Relaxed structures from a DFT study of gaseous SnMe(SiH3); name: methyl(silyl)tin

They can include metastable forms and fragments. An ion may have rearranged or come apart. Learned potentials proposed many of the starting structures.

The neutral form of SnMe(SiH3) (1 C, 6 H, 1 Si and 1 Sn atoms, singlet), relaxed in ωB97X-D3(BJ):
9
pbc="F F F"
Sn -1.676 -0.098 -0.505
C 0.053 0.708 -1.56
H 0.523 1.493 -0.96
H 0.798 -0.082 -1.697
H -0.217 1.115 -2.535
Si -0.139 -0.706 1.51
H 0.477 0.544 2.044
H 0.98 -1.578 1.049
H -0.797 -1.396 2.653

The cation of SnMe(SiH3) (1 C, 6 H, 1 Si and 1 Sn atoms, charge +1, doublet), relaxed in ωB97X-D3(BJ):
9
pbc="F F F"
Sn -2.3 -0.33 0.79
C -0.127 0.049 -0.993
H 0.707 0.171 -1.695
H -0.599 -0.893 -1.297
H -0.781 0.905 -1.192
Si 0.694 0.039 0.7
H 1.277 1.344 1.046
H 1.561 -1.132 0.895
H -0.431 -0.154 1.746

The anion of SnMe(SiH3) (1 C, 6 H, 1 Si and 1 Sn atoms, charge -1, doublet), relaxed in ωB97X-D3(BJ):
9
pbc="F F F"
Sn 1.185 1.289 0.281
C 0.755 0.148 -1.599
H 0.916 -0.925 -1.45
H 1.416 0.489 -2.403
H -0.282 0.297 -1.917
Si -0.646 -0.065 1.533
H -2.049 0.041 0.983
H -0.454 -1.562 1.586
H -0.841 0.288 2.986
